Relaxed structures: Fm-3m MgO(100) on Pca21 PtGeSe(010)

4 cells of MgO(100) on 1 of PtGeSe(010), with [01-1] along [001]; the film is strained by +2.0% and +1.6% in the plane and −0.7% along its normal. The learned potential PET-MAD placed the film on the substrate, for up to three pairs of terminations. DFT then relaxed up to 6 Å on each side of the interface, with the rest of the substrate held and the rest of the film rigid, and the same atoms of each slab alone.

The interface (16 Ge, 36 Mg, 36 O, 16 Pt and 16 Se atoms), relaxed in r2SCAN+rVV10:
120
Lattice="6.0099 0 0 0 6.0374 0 0 0 56" pbc="T T F"
Se 0.707 3.715 6.892
Se 3.711 5.343 6.894
Pt 2.983 3.028 7.771
Pt 5.991 6.031 7.769
Ge 2.283 0.704 8.306
Ge 5.288 2.317 8.305
Ge 5.253 5.313 9.947
Ge 2.249 3.743 9.951
Pt 6.002 3.059 10.604
Pt 2.996 5.999 10.604
Se 0.676 0.713 11.348
Se 3.685 2.306 11.35
Se 0.693 3.721 13.026
Se 3.698 5.335 13.026
Pt 0.022 0.053 13.777
Pt 3.027 2.965 13.777
Ge 2.297 0.715 14.479
Ge 5.302 2.304 14.479
Ge 2.297 3.734 16.003
Ge 5.302 5.322 16.003
Pt 0.022 3.072 16.704
Pt 3.027 5.984 16.704
Se 0.693 0.702 17.456
Se 3.698 2.316 17.456
Se 0.693 3.721 19.118
Se 3.698 5.335 19.118
Pt 0.022 0.053 19.87
Pt 3.027 2.965 19.87
Ge 2.297 0.715 20.571
Ge 5.302 2.304 20.571
Ge 2.297 3.734 22.096
Ge 5.302 5.322 22.096
Pt 0.022 3.072 22.797
Pt 3.027 5.984 22.797
Se 0.693 0.702 23.548
Se 3.698 2.316 23.548
Se 0.664 3.724 25.234
Se 3.67 5.331 25.234
Pt 5.994 0.032 25.983
Pt 2.989 2.985 25.983
Ge 2.228 0.739 26.632
Ge 5.232 2.278 26.632
Ge 2.297 3.726 28.262
Ge 5.304 5.327 28.262
Pt 0.001 3.017 28.807
Pt 3.007 6.035 28.806
Se 0.754 0.686 29.659
Se 3.756 2.328 29.658
O 2.149 1.495 32.507
O 5.154 1.489 32.507
Mg 0.647 2.997 32.53
Mg 3.65 2.997 32.491
O 2.151 4.513 32.454
O 5.156 4.508 32.454
Mg 0.645 6.024 32.492
Mg 3.652 6.024 32.531
Mg 2.147 1.492 34.579
Mg 5.152 1.491 34.579
O 0.645 3.007 34.583
O 3.65 3.008 34.578
Mg 2.147 4.511 34.574
Mg 5.152 4.51 34.574
O 0.645 6.013 34.578
O 3.65 6.014 34.583
O 2.146 1.492 36.656
O 5.151 1.492 36.656
Mg 0.643 3.003 36.661
Mg 3.648 3.003 36.658
O 2.146 4.511 36.658
O 5.151 4.511 36.658
Mg 0.643 6.018 36.658
Mg 3.648 6.018 36.661
Mg 2.146 1.492 38.738
Mg 5.151 1.492 38.738
O 0.644 3.001 38.738
O 3.649 3.001 38.738
Mg 2.146 4.511 38.738
Mg 5.151 4.511 38.738
O 0.644 6.02 38.738
O 3.649 6.02 38.738
O 2.146 1.492 40.815
O 5.151 1.492 40.815
Mg 0.644 3.001 40.815
Mg 3.649 3.001 40.815
O 2.146 4.511 40.815
O 5.151 4.511 40.815
Mg 0.644 6.02 40.815
Mg 3.649 6.02 40.815
Mg 2.146 1.492 42.893
Mg 5.151 1.492 42.893
O 0.644 3.001 42.893
O 3.649 3.001 42.893
Mg 2.146 4.511 42.893
Mg 5.151 4.511 42.893
O 0.644 6.02 42.893
O 3.649 6.02 42.893
O 2.144 1.491 44.956
O 5.149 1.491 44.956
Mg 0.641 3.001 44.972
Mg 3.646 3.001 44.972
O 2.144 4.51 44.956
O 5.149 4.51 44.956
Mg 0.641 6.02 44.972
Mg 3.646 6.02 44.972
Mg 2.144 1.492 47.049
Mg 5.149 1.492 47.049
O 0.641 3.001 47.031
O 3.646 3.001 47.031
Mg 2.144 4.511 47.049
Mg 5.149 4.511 47.049
O 0.641 6.019 47.031
O 3.646 6.019 47.031
O 2.144 1.492 49.139
O 5.149 1.492 49.139
Mg 0.641 3.001 49.118
Mg 3.646 3.001 49.118
O 2.144 4.51 49.139
O 5.149 4.51 49.139
Mg 0.641 6.02 49.118
Mg 3.646 6.02 49.118

The strained slab of Fm-3m MgO(100) alone (36 Mg and 36 O atoms), relaxed in r2SCAN+rVV10:
72
Lattice="6.0099 0 0 0 6.0374 0 0 0 30.24" pbc="T T F"
O 2.132 1.491 6.779
O 5.137 1.491 6.779
Mg 0.629 3 6.822
Mg 3.634 3 6.822
O 2.132 4.51 6.779
O 5.137 4.51 6.779
Mg 0.629 6.019 6.822
Mg 3.634 6.019 6.822
Mg 2.132 1.491 8.879
Mg 5.137 1.491 8.879
O 0.629 3 8.887
O 3.634 3 8.887
Mg 2.132 4.51 8.879
Mg 5.137 4.51 8.879
O 0.629 6.019 8.887
O 3.634 6.019 8.887
O 2.132 1.491 10.963
O 5.137 1.491 10.963
Mg 0.63 3 10.964
Mg 3.635 3 10.964
O 2.132 4.51 10.963
O 5.137 4.51 10.963
Mg 0.63 6.019 10.964
Mg 3.635 6.019 10.964
Mg 2.132 1.491 13.043
Mg 5.137 1.491 13.043
O 0.63 3 13.043
O 3.635 3 13.043
Mg 2.132 4.51 13.043
Mg 5.137 4.51 13.043
O 0.63 6.019 13.043
O 3.635 6.019 13.043
O 2.132 1.491 15.12
O 5.137 1.491 15.12
Mg 0.63 3 15.12
Mg 3.635 3 15.12
O 2.132 4.51 15.12
O 5.137 4.51 15.12
Mg 0.63 6.019 15.12
Mg 3.635 6.019 15.12
Mg 2.132 1.491 17.197
Mg 5.137 1.491 17.197
O 0.63 3 17.197
O 3.635 3 17.197
Mg 2.132 4.51 17.197
Mg 5.137 4.51 17.197
O 0.63 6.019 17.197
O 3.635 6.019 17.197
O 2.13 1.49 19.261
O 5.135 1.49 19.261
Mg 0.627 3 19.277
Mg 3.632 3 19.277
O 2.13 4.509 19.261
O 5.135 4.509 19.261
Mg 0.627 6.019 19.277
Mg 3.632 6.019 19.277
O 0.627 2.999 21.336
O 3.632 2.999 21.336
O 0.627 6.018 21.336
O 3.632 6.018 21.336
Mg 2.13 1.491 21.354
Mg 5.135 1.491 21.354
Mg 2.13 4.51 21.354
Mg 5.135 4.51 21.354
O 2.13 1.49 23.444
O 5.135 1.49 23.444
Mg 0.627 3 23.423
Mg 3.632 3 23.423
O 2.13 4.509 23.444
O 5.135 4.509 23.444
Mg 0.627 6.019 23.423
Mg 3.632 6.019 23.423
